Relaxed structures from a DFT study of these cases:
- the reaction O-H* + Hf(OtBu)4 → O-Hf(OtBu)3* + tBuOH (Hf(OtBu)4 = tetrakis(tert-butoxo)hafnium) at a full inhibitor layer of (dimethylamino)trimethylsilane (bound by SiMe3(NMe2) + H* → SiC3H9* + C2H7N; 2.8 per nm²), less one molecule per cell, on amorphous SiO2 with 4.1 OH per nm²
- tetrakis(tert-butoxo)hafnium adsorbed on a full inhibitor layer of (dimethylamino)trimethylsilane (bound by SiMe3(NMe2) + H* → SiC3H9* + C2H7N; 2.8 per nm²), less one molecule per cell, on amorphous SiO2 with 4.1 OH per nm²
- the reaction O-[C3H9Si]* + Hf(OtBu)4 → O-Hf(OtBu)3* + [C3H9Si]OtBu (Hf(OtBu)4 = tetrakis(tert-butoxo)hafnium) at a full inhibitor layer of (dimethylamino)trimethylsilane (bound by SiMe3(NMe2) + H* → SiC3H9* + C2H7N; 2.8 per nm²), less one molecule per cell, on amorphous SiO2 with 4.1 OH per nm²
- the reaction O-[C3H9Si]* + Hf(OtBu)4 → O-Hf(OtBu)3* + [C3H9Si]OtBu (Hf(OtBu)4 = tetrakis(tert-butoxo)hafnium) at a full inhibitor layer of (dimethylamino)trimethylsilane (bound by SiMe3(NMe2) + H* → SiC3H9* + C2H7N; 2.8 per nm²) on amorphous SiO2 with 4.1 OH per nm²
- the reaction O-H* + Hf(OtBu)4 → O-Hf(OtBu)3* + tBuOH (Hf(OtBu)4 = tetrakis(tert-butoxo)hafnium) at a full inhibitor layer of (dimethylamino)trimethylsilane (bound by SiMe3(NMe2) + H* → SiC3H9* + C2H7N; 2.8 per nm²) on amorphous SiO2 with 4.1 OH per nm²
- tetrakis(tert-butoxo)hafnium adsorbed on a full inhibitor layer of (dimethylamino)trimethylsilane (bound by SiMe3(NMe2) + H* → SiC3H9* + C2H7N; 2.8 per nm²) on amorphous SiO2 with 4.1 OH per nm²

They can include metastable forms and reference structures, such as a clean host or a free molecule. Learned potentials proposed many of the starting structures, and made any amorphous part.

A slab (C28H80HfO64Si33), relaxed in r2SCAN+rVV10 with the first 34 atoms held:
206
Lattice="12.0481 0 0 -0.1842 12.0409 0 0 0 35" pbc="T T F"
H 6.495 8.504 6
H 1.397 2.37 6.221
H 5.891 4.253 6.189
H 11.44 11.547 6.236
O 0.269 11.591 6.618
O 0.771 2.226 6.933
O 8.161 3.645 7.092
H 10.633 4.226 7.212
Si 6.606 3.958 7.436
Si 6.571 8.685 7.449
Si 0.771 0.764 7.654
O 7.192 10.182 7.743
H 2.94 4.14 7.884
Si 9.444 3.98 8.027
O 5.941 2.668 8.147
O 7.549 7.546 8.092
O 5.076 8.57 8.086
O 2.237 0.405 8.21
O 6.488 5.182 8.481
O 9.145 0.083 8.704
O 11.695 0.874 8.784
O 9.067 5.368 8.81
O 3.884 10.753 8.875
O 9.703 2.679 8.951
Si 7.654 6.183 8.968
Si 7.948 10.878 9.001
Si 3.326 0.06 9.346
Si 10.2 1.178 9.301
Si 4.285 9.267 9.312
O 8.806 9.659 9.647
O 2.968 8.441 9.835
O 6.863 11.426 10.101
O 5.329 9.28 10.562
O 2.308 11.819 10.685
Si 3.006 4.299 9.329
O 3.022 5.895 9.457
O 4.472 1.161 9.663
Si 5.358 2.518 9.659
O 4.37 3.741 9.99
O 1.791 3.608 10.153
O 7.299 6.46 10.514
Si 2.856 7.019 10.573
O 6.546 2.647 10.761
O 10.336 1.098 10.909
Si 9.21 9.491 11.214
O 1.415 6.773 11.28
O 10.683 10.049 11.497
O 11.749 3.251 11.591
O 4.144 7.031 11.577
Si 1.317 3.317 11.679
O 9.022 7.972 11.706
Si 7.108 11.48 11.718
O 9.05 3.177 11.772
Si 10.455 2.354 11.944
Si 7.691 7.079 11.942
Si 4.983 8.395 11.914
Si 7.6 2.466 11.974
Si 2.001 0.3 12.126
O 7.895 0.882 12.069
O 8.195 10.371 12.097
O 2.003 1.932 12.212
O 0.304 11.872 12.368
O 6.422 7.956 12.526
O 1.738 4.573 12.647
Si 1.192 6.111 12.754
Si 11.395 10.659 12.814
O 5.901 11.228 12.772
O 4.009 9.24 12.882
O 8.018 5.949 13.032
O 2.744 11.601 13.231
O 0.245 9.417 13.338
O 10.687 1.841 13.45
O 7.055 2.872 13.447
O 11.741 6.085 13.37
O 1.946 7.209 13.703
Si 3.359 10.277 13.942
O 10.341 11.296 13.891
Si 1.142 8.498 14.329
Si 5.911 11.332 14.416
Si 10.186 0.742 14.527
Si 8.362 6.121 14.619
H 4.2 3.24 14.743
O 6.064 0.853 14.809
O 8.632 1.12 14.815
Si 7.243 1.949 14.784
H 4.996 4.82 14.762
O 9.73 6.987 14.757
H 6.659 7.543 14.772
Si 11.269 6.539 14.881
O 2.285 9.496 14.873
H 1.902 0.778 15.037
O 4.505 10.752 14.953
O 7.093 10.514 15.125
O 7.121 6.904 15.325
C 4.497 4.074 15.386
O 8.7 4.75 15.361
O 0.092 7.847 15.366
H 1.355 2.366 15.568
H 8.025 4.147 15.725
H 3.581 4.525 15.778
O 10.914 0.865 15.945
C 1.633 1.367 15.916
O 11.559 5.374 15.939
O 7.016 2.892 16.082
H 9.723 9.722 16.051
H -0.134 10.23 16.155
H 2.532 1.455 16.527
H 8.942 8.291 16.704
Si 0.231 0.566 16.836
Si 5.597 3.506 16.774
C 9.052 9.366 16.834
Si 7.421 10.236 16.752
C 0.279 10.767 17.009
H 6.015 8.214 17.083
H 1.334 10.496 17.085
H 4.597 1.276 17.163
H 6.59 5.716 17.327
H 5.066 9.694 17.279
H 8.597 0.396 17.393
H 1.518 3.646 17.428
C 6.034 9.231 17.481
H 6.837 0.431 17.55
H 10.11 3.292 17.564
Si 11.651 5.249 17.593
H 2.044 5.305 17.721
C 7.538 11.848 17.68
C 4.798 2.16 17.772
H 9.53 9.553 17.798
C 6.13 4.896 17.882
H 11.814 10.387 17.896
C 1.291 4.556 17.983
H 9.297 4.779 18.041
H 0.281 7.594 18.028
H 3.845 2.516 18.176
C 10.218 4.202 18.158
H 10.583 7.419 18.198
H 5.262 5.301 18.411
C 11.54 6.931 18.388
C 12.026 1.251 18.546
H 5.421 1.857 18.615
H 11.985 2.336 18.59
H 6.838 4.541 18.635
H 6.163 9.161 18.566
H 2.461 11.568 18.724
H 7.615 11.622 18.749
H 4.198 11.233 18.759
H 11.092 0.862 18.963
H 1.399 4.339 19.049
H 8.198 7.757 19.097
H 3.729 8.747 19.103
H 1.98 9.041 19.114
H 0.791 0.918 19.198
H 10.308 3.919 19.21
C 3.327 11.46 19.378
H 7.68 2.126 19.55
H 11.651 6.83 19.471
C 2.879 9.01 19.734
H 3.69 0.372 19.88
H 8.834 6.465 20.127
H 7.1 6.837 20.132
C 8.099 7.271 20.069
H 9.75 9.489 20.139
C 3.113 10.358 20.408
H 9.35 0.494 20.542
C 7.456 2.505 20.55
H 2.752 8.231 20.489
H 6.408 2.81 20.584
H 8.077 3.386 20.731
H 1.014 10.767 20.763
H 10.476 8.223 21.143
C 9.668 8.955 21.088
O 7.307 9.282 21.076
C 8.303 8.279 21.195
O 4.29 10.269 21.194
O 6.867 0.327 21.334
C 1.947 10.703 21.329
C 9.166 0.948 21.517
C 7.721 1.431 21.599
H 9.869 1.774 21.653
Hf 6.085 10.589 21.804
H 2.122 11.663 21.82
H 9.795 9.674 21.9
H 1.833 9.935 22.096
H 9.36 0.199 22.289
H 7.171 7.12 22.626
C 8.152 7.596 22.553
H 8.919 6.831 22.692
C 7.406 1.958 22.996
H 6.367 2.289 23.046
H 8.052 2.801 23.252
H 8.239 8.33 23.357
H 7.552 1.167 23.736
O 6.117 10.439 23.719
H 4.179 8.718 24.199
H 3.624 11.171 24.206
H 4.933 0.293 24.934
H 5.676 8.144 24.955
C 4.872 8.879 25.028
C 5.445 10.291 24.961
C 4.329 11.33 25.026
H 4.336 8.717 25.965
H 7.272 9.788 25.995
H 3.784 11.266 25.969
H 6.893 11.517 25.988
C 6.464 10.517 26.072
H 5.998 10.419 27.054

A slab (C28H80HfO64Si33), relaxed in r2SCAN+rVV10 with the first 34 atoms held:
206
Lattice="12.0481 0 0 -0.1842 12.0409 0 0 0 35" pbc="T T F"
H 6.495 8.504 6
H 1.397 2.37 6.221
H 5.891 4.253 6.189
H 11.44 11.547 6.236
O 0.269 11.591 6.618
O 0.771 2.226 6.933
O 8.161 3.645 7.092
H 10.633 4.226 7.212
Si 6.606 3.958 7.436
Si 6.571 8.685 7.449
Si 0.771 0.764 7.654
O 7.192 10.182 7.743
H 2.94 4.14 7.884
Si 9.444 3.98 8.027
O 5.941 2.668 8.147
O 7.549 7.546 8.092
O 5.076 8.57 8.086
O 2.237 0.405 8.21
O 6.488 5.182 8.481
O 9.145 0.083 8.704
O 11.695 0.874 8.784
O 9.067 5.368 8.81
O 3.884 10.753 8.875
O 9.703 2.679 8.951
Si 7.654 6.183 8.968
Si 7.948 10.878 9.001
Si 3.326 0.06 9.346
Si 10.2 1.178 9.301
Si 4.285 9.267 9.312
O 8.806 9.659 9.647
O 2.968 8.441 9.835
O 6.863 11.426 10.101
O 5.329 9.28 10.562
O 2.308 11.819 10.685
Si 3.006 4.299 9.329
O 3.022 5.895 9.457
O 4.472 1.161 9.663
Si 5.358 2.518 9.659
O 4.37 3.74 9.99
O 1.79 3.608 10.153
O 7.299 6.46 10.514
Si 2.856 7.019 10.573
O 6.546 2.647 10.761
O 10.336 1.098 10.909
Si 9.21 9.491 11.213
O 1.415 6.774 11.281
O 10.683 10.049 11.495
O 11.749 3.25 11.593
O 4.144 7.031 11.577
Si 1.317 3.316 11.679
O 9.022 7.972 11.706
Si 7.108 11.48 11.718
O 9.05 3.176 11.774
Si 10.455 2.352 11.945
Si 7.69 7.079 11.942
Si 4.983 8.395 11.914
Si 7.6 2.465 11.975
Si 2 0.3 12.125
O 7.895 0.881 12.068
O 8.195 10.371 12.097
O 2.004 1.932 12.212
O 0.304 11.873 12.367
O 6.422 7.956 12.527
O 1.738 4.572 12.647
Si 1.192 6.111 12.754
Si 11.396 10.658 12.811
O 5.9 11.228 12.772
O 4.007 9.24 12.881
O 8.017 5.947 13.031
O 2.744 11.601 13.231
O 0.249 9.416 13.331
O 7.053 2.869 13.447
O 11.74 6.085 13.368
O 10.687 1.838 13.451
O 1.946 7.207 13.705
Si 3.358 10.277 13.942
O 10.342 11.293 13.89
Si 1.142 8.499 14.326
Si 5.91 11.329 14.416
Si 10.186 0.737 14.527
Si 8.362 6.116 14.618
H 4.202 3.254 14.747
O 6.063 0.85 14.812
O 8.632 1.115 14.814
Si 7.244 1.945 14.785
H 5.011 4.827 14.767
O 9.729 6.984 14.756
H 6.654 7.53 14.772
Si 11.269 6.54 14.879
O 2.284 9.497 14.872
H 1.887 0.779 15.028
O 4.503 10.751 14.953
O 7.092 10.51 15.124
O 7.121 6.895 15.326
C 4.506 4.084 15.39
O 8.704 4.743 15.356
O 0.088 7.851 15.362
H 1.351 2.369 15.565
H 8.03 4.142 15.723
H 3.594 4.542 15.784
O 10.912 0.857 15.946
C 1.628 1.369 15.91
O 11.564 5.378 15.939
H 9.712 9.697 16.019
O 7.02 2.887 16.083
H -0.13 10.224 16.177
H 2.532 1.452 16.513
H 8.945 8.281 16.721
Si 7.422 10.227 16.748
Si 0.23 0.568 16.837
Si 5.603 3.505 16.777
C 9.055 9.359 16.823
C 0.287 10.771 17.023
H 6.017 8.204 17.087
H 1.344 10.506 17.095
H 4.597 1.275 17.157
H 6.607 5.705 17.344
H 5.068 9.685 17.275
H 8.596 0.387 17.391
H 1.513 3.632 17.431
C 6.036 9.222 17.48
H 6.837 0.417 17.563
H 10.102 3.319 17.581
Si 11.665 5.259 17.592
H 2.059 5.288 17.709
C 7.541 11.836 17.682
C 4.795 2.159 17.767
H 9.551 9.568 17.773
C 6.144 4.884 17.894
H 11.83 10.398 17.917
C 1.298 4.549 17.979
H 9.306 4.817 18.048
H 0.332 7.594 18.02
H 3.84 2.516 18.165
C 10.222 4.232 18.169
H 10.631 7.449 18.193
H 5.279 5.291 18.427
C 11.581 6.945 18.382
C 12.024 1.261 18.544
H 5.411 1.855 18.615
H 11.964 2.345 18.581
H 6.851 4.519 18.642
H 6.162 9.159 18.566
H 7.627 11.602 18.749
H 4.201 11.227 18.772
H 2.466 11.575 18.768
H 11.1 0.858 18.97
H 1.408 4.34 19.047
H 8.19 7.797 19.072
H 3.715 8.745 19.121
H 0.799 0.948 19.193
H 10.31 3.955 19.223
H 1.969 9.054 19.167
C 3.344 11.46 19.406
H 7.658 2.056 19.546
H 11.693 6.843 19.465
C 2.88 9.014 19.769
H 3.722 0.37 19.906
C 8.134 7.296 20.039
H 8.886 6.503 20.06
H 7.145 6.842 20.129
H 9.722 9.561 20.086
C 3.139 10.36 20.44
H 9.358 0.455 20.518
C 7.455 2.456 20.542
H 2.761 8.236 20.526
H 6.405 2.748 20.597
H 8.069 3.349 20.685
H 1.049 10.784 20.83
H 10.529 8.297 21.028
C 9.698 9.005 21.025
O 7.333 9.265 21.121
C 8.359 8.289 21.175
O 4.327 10.259 21.205
O 6.908 0.298 21.407
C 1.991 10.714 21.38
C 9.208 0.935 21.486
C 7.764 1.412 21.609
H 9.911 1.767 21.574
H 9.838 9.711 21.847
Hf 6.109 10.563 21.858
H 2.182 11.674 21.866
H 1.885 9.95 22.152
H 9.435 0.208 22.27
C 8.282 7.577 22.523
H 9.067 6.823 22.612
H 7.314 7.082 22.631
C 7.499 1.977 23.001
H 6.458 2.297 23.084
H 8.144 2.835 23.204
H 8.393 8.297 23.336
H 7.686 1.212 23.758
O 6.117 10.389 23.771
H 3.771 9.266 24.25
H 3.63 11.019 24.44
C 4.025 10.109 24.896
H 5.862 8.079 25.023
C 5.539 10.214 25.053
H 5.71 0.296 25.449
C 6.109 8.934 25.655
H 7.195 9.005 25.73
H 3.54 9.966 25.863
C 5.911 11.423 25.905
H 6.996 11.507 25.983
H 5.702 8.758 26.653
H 5.496 11.333 26.911

A slab (C28H80HfO64Si33), relaxed in r2SCAN+rVV10 with the first 34 atoms held:
206
Lattice="12.0481 0 0 -0.1842 12.0409 0 0 0 35" pbc="T T F"
H 6.495 8.504 6
H 1.397 2.37 6.221
H 5.891 4.253 6.189
H 11.44 11.547 6.236
O 0.269 11.591 6.618
O 0.771 2.226 6.933
O 8.161 3.645 7.092
H 10.633 4.226 7.212
Si 6.606 3.958 7.436
Si 6.571 8.685 7.449
Si 0.771 0.764 7.654
O 7.192 10.182 7.743
H 2.94 4.14 7.884
Si 9.444 3.98 8.027
O 5.941 2.668 8.147
O 7.549 7.546 8.092
O 5.076 8.57 8.086
O 2.237 0.405 8.21
O 6.488 5.182 8.481
O 9.145 0.083 8.704
O 11.695 0.874 8.784
O 9.067 5.368 8.81
O 3.884 10.753 8.875
O 9.703 2.679 8.951
Si 7.654 6.183 8.968
Si 7.948 10.878 9.001
Si 3.326 0.06 9.346
Si 10.2 1.178 9.301
Si 4.285 9.267 9.312
O 8.806 9.659 9.647
O 2.968 8.441 9.835
O 6.863 11.426 10.101
O 5.329 9.28 10.562
O 2.308 11.819 10.685
Si 3.006 4.299 9.329
O 3.022 5.895 9.459
O 4.473 1.161 9.663
Si 5.358 2.518 9.659
O 4.37 3.74 9.99
O 1.789 3.609 10.152
O 7.298 6.463 10.513
Si 2.856 7.02 10.575
O 6.546 2.648 10.763
O 10.337 1.1 10.909
Si 9.209 9.49 11.212
O 1.417 6.774 11.285
O 10.684 10.046 11.483
O 11.751 3.252 11.598
O 4.143 7.033 11.579
Si 1.319 3.318 11.679
O 9.021 7.972 11.71
Si 7.108 11.48 11.718
O 9.051 3.176 11.779
Si 10.457 2.352 11.946
Si 7.689 7.078 11.943
Si 4.983 8.396 11.916
Si 7.6 2.465 11.977
Si 2.001 0.303 12.125
O 7.898 0.881 12.064
O 8.194 10.37 12.096
O 2.007 1.934 12.213
O 0.302 11.879 12.356
O 6.42 7.953 12.53
O 1.747 4.572 12.647
Si 1.199 6.109 12.758
Si 11.403 10.657 12.795
O 5.9 11.232 12.772
O 4.007 9.244 12.881
O 8.016 5.939 13.023
O 2.74 11.606 13.235
O 0.269 9.42 13.303
O 10.692 1.831 13.449
O 11.749 6.075 13.375
O 7.053 2.862 13.451
O 1.949 7.207 13.711
Si 3.357 10.281 13.942
O 10.345 11.28 13.876
Si 1.144 8.506 14.316
Si 5.911 11.329 14.417
Si 10.189 0.722 14.515
Si 8.377 6.075 14.608
O 6.067 0.847 14.822
O 8.634 1.098 14.8
Si 7.252 1.937 14.786
H 4.226 3.273 14.813
O 9.73 6.961 14.751
H 6.64 7.447 14.808
H 5.02 4.854 14.863
Si 11.277 6.544 14.881
O 2.282 9.502 14.874
O 4.503 10.751 14.954
H 1.943 0.75 15.147
O 7.092 10.503 15.115
O 8.749 4.691 15.312
O 7.128 6.815 15.347
O 0.073 7.876 15.343
C 4.53 4.091 15.473
H 1.352 2.348 15.601
H 8.082 4.107 15.718
O 10.912 0.832 15.935
H 3.619 4.529 15.889
H 9.659 9.558 15.86
C 1.626 1.365 15.993
O 11.6 5.409 15.965
O 7.05 2.873 16.093
H 11.884 10.202 16.267
H 2.496 1.484 16.64
C 9.074 9.308 16.747
Si 7.452 10.203 16.729
Si 5.652 3.484 16.826
H 8.938 8.228 16.753
Si 0.198 0.561 16.875
H 6.016 8.2 17.075
H 1.345 10.518 17.114
C 0.283 10.77 17.083
H 4.621 1.261 17.165
H 5.102 9.698 17.295
H 8.65 0.357 17.355
H 6.68 5.663 17.422
H 1.419 3.561 17.517
C 6.063 9.213 17.478
H 6.898 0.381 17.586
Si 11.711 5.343 17.62
H 9.661 9.588 17.623
H 9.992 3.54 17.694
C 7.607 11.802 17.671
C 4.855 2.118 17.8
H 2.102 5.172 17.757
C 1.278 4.508 18.036
C 6.215 4.838 17.964
H 0.585 7.613 17.979
H 11.872 10.406 18.007
H 9.329 5.11 18.132
H 10.877 7.641 18.12
H 3.921 2.476 18.242
C 10.199 4.458 18.248
C 11.77 7.057 18.349
H 5.358 5.243 18.511
C 11.892 1.27 18.558
H 5.491 1.768 18.616
H 11.703 2.34 18.553
H 6.203 9.138 18.561
H 6.926 4.457 18.701
H 4.07 11.258 18.718
H 7.733 11.565 18.733
H 2.354 11.657 18.891
H 11.01 0.774 18.976
H 3.581 8.798 19.013
H 1.356 4.32 19.11
H 8.341 7.974 19.149
H 0.681 1.078 19.236
H 1.85 9.114 19.231
H 10.292 4.208 19.308
H 11.855 6.988 19.438
C 3.283 11.492 19.439
H 7.651 2.156 19.511
C 2.81 9.043 19.745
H 9.648 10.098 19.721
H 3.74 0.375 19.953
H 9.329 6.956 20.207
C 8.465 7.623 20.174
C 3.139 10.357 20.445
H 8.984 1.518 20.477
C 8.137 2.208 20.486
H 7.574 7.056 20.451
H 2.754 8.232 20.475
H 8.518 3.222 20.63
H 5.451 2.785 20.679
H 10.757 9.093 20.671
C 9.831 9.672 20.709
H 1.09 10.802 21.001
C 8.648 8.801 21.127
O 7.479 9.598 21.075
O 4.378 10.21 21.116
O 6.661 0.537 21.338
H 9.961 10.494 21.417
C 2.067 10.691 21.478
C 7.163 1.837 21.598
C 5.983 2.804 21.631
H 6.321 3.826 21.816
Hf 6.098 10.744 21.793
H 2.311 11.626 21.988
H 2.001 9.897 22.224
H 5.287 2.518 22.422
H 9.737 7.692 22.644
C 8.836 8.302 22.557
H 8.7 1.101 22.925
C 7.877 1.819 22.947
H 7.978 7.697 22.86
H 8.284 2.803 23.189
H 8.918 9.147 23.244
H 7.184 1.523 23.737
O 6.081 10.588 23.704
H 4.018 9.044 24.267
H 3.54 10.735 24.466
C 4.124 9.924 24.905
H 6.321 8.292 24.992
C 5.592 10.325 25.006
H 5.358 0.368 25.384
C 6.421 9.191 25.602
H 7.475 9.471 25.631
C 5.748 11.597 25.834
H 3.713 9.693 25.89
H 6.797 11.895 25.871
H 6.093 8.961 26.617
H 5.392 11.445 26.855

A slab (C12H44O60Si33), relaxed in r2SCAN+rVV10 with the first 34 atoms held:
149
Lattice="12.0481 0 0 -0.1842 12.0409 0 0 0 27.5" pbc="T T F"
H 6.495 8.504 6
H 1.397 2.37 6.221
H 5.891 4.253 6.189
H 11.44 11.547 6.235
O 0.269 11.591 6.618
O 0.771 2.226 6.933
O 8.161 3.645 7.092
H 10.633 4.226 7.212
Si 6.606 3.958 7.436
Si 6.571 8.685 7.449
Si 0.771 0.764 7.654
O 7.192 10.182 7.743
H 2.94 4.14 7.884
Si 9.444 3.98 8.027
O 5.941 2.668 8.148
O 7.549 7.546 8.092
O 5.076 8.57 8.086
O 2.237 0.405 8.21
O 6.488 5.182 8.481
O 9.145 0.083 8.704
O 11.695 0.874 8.784
O 9.067 5.368 8.81
O 3.884 10.753 8.875
O 9.703 2.679 8.951
Si 7.654 6.183 8.968
Si 7.948 10.878 9
Si 3.326 0.06 9.347
Si 10.2 1.178 9.301
Si 4.285 9.267 9.312
O 8.806 9.659 9.647
O 2.968 8.441 9.835
O 6.863 11.426 10.101
O 5.329 9.28 10.562
O 2.308 11.819 10.685
Si 3.006 4.298 9.329
O 3.021 5.894 9.456
O 4.472 1.162 9.663
Si 5.357 2.518 9.658
O 4.371 3.741 9.989
O 1.792 3.605 10.152
O 7.298 6.459 10.515
Si 2.855 7.019 10.572
O 6.545 2.647 10.761
O 10.333 1.097 10.909
Si 9.211 9.491 11.214
O 1.413 6.775 11.278
O 10.683 10.048 11.503
O 11.747 3.25 11.584
O 4.143 7.03 11.576
Si 1.315 3.315 11.676
O 9.021 7.972 11.704
Si 7.109 11.479 11.718
O 9.048 3.176 11.77
Si 10.453 2.354 11.941
Si 7.688 7.08 11.941
Si 4.981 8.394 11.913
Si 7.598 2.467 11.975
Si 2.001 0.298 12.127
O 7.891 0.882 12.072
O 8.197 10.372 12.097
O 2 1.93 12.213
O 0.306 11.866 12.373
O 6.421 7.96 12.525
O 1.731 4.572 12.645
Si 1.185 6.111 12.749
Si 11.393 10.658 12.822
O 5.904 11.22 12.773
O 4.004 9.239 12.878
O 8.009 5.953 13.037
O 2.746 11.6 13.232
O 10.689 1.846 13.448
O 7.055 2.875 13.447
O 11.732 6.091 13.361
O 0.235 9.413 13.352
O 1.943 7.204 13.701
Si 3.359 10.273 13.942
O 10.34 11.303 13.898
Si 1.14 8.49 14.334
Si 5.913 11.329 14.416
Si 10.19 0.751 14.53
Si 8.343 6.143 14.624
O 6.063 0.851 14.804
O 8.636 1.132 14.82
Si 7.241 1.95 14.783
H 4.149 3.115 14.782
H 4.905 4.713 14.767
O 9.722 6.994 14.756
H 6.658 7.587 14.753
Si 11.259 6.535 14.876
O 2.285 9.49 14.871
H 1.897 0.816 15
O 4.509 10.742 14.951
O 7.1 10.528 15.138
O 7.106 6.946 15.315
C 4.43 3.966 15.408
O 8.659 4.778 15.386
O 0.094 7.83 15.372
H 1.364 2.395 15.568
H 7.979 4.17 15.729
H 3.509 4.403 15.803
O 10.926 0.882 15.945
C 1.645 1.389 15.893
O 11.532 5.353 15.918
O 6.996 2.887 16.083
H -0.015 10.255 16.084
H 9.756 9.704 16.185
H 2.555 1.464 16.489
H 8.861 8.276 16.686
Si 0.253 0.578 16.821
Si 5.568 3.458 16.788
Si 7.425 10.275 16.767
C 9.011 9.334 16.89
H 5.835 8.387 17.016
C 0.289 10.781 16.987
H 1.328 10.519 17.195
H 4.663 1.194 17.283
H 6.496 5.708 17.281
H 8.707 0.396 17.359
H 1.541 3.698 17.436
H 6.955 0.525 17.519
H 10.182 3.135 17.458
C 6.004 9.337 17.525
H 5.076 9.912 17.494
Si 11.586 5.19 17.57
H 1.973 5.388 17.708
C 7.621 11.9 17.66
C 4.835 2.113 17.846
H 11.72 10.393 17.8
H 9.266 4.559 17.936
C 6.066 4.89 17.86
H 9.42 9.437 17.899
C 1.262 4.602 17.979
C 10.215 4.037 18.072
H 0.018 7.575 18.095
H 3.875 2.45 18.248
H 10.336 7.245 18.171
H 5.188 5.281 18.383
C 11.322 6.837 18.4
C 0.053 1.237 18.549
H 0.069 2.321 18.625
H 6.789 4.576 18.616
H 6.228 9.115 18.572
H 5.483 1.88 18.694
H 7.696 11.694 18.733
H 11.163 0.881 18.983
H 1.38 4.405 19.048
H 10.292 3.74 19.12
H 0.869 0.844 19.163
H 11.385 6.718 19.485
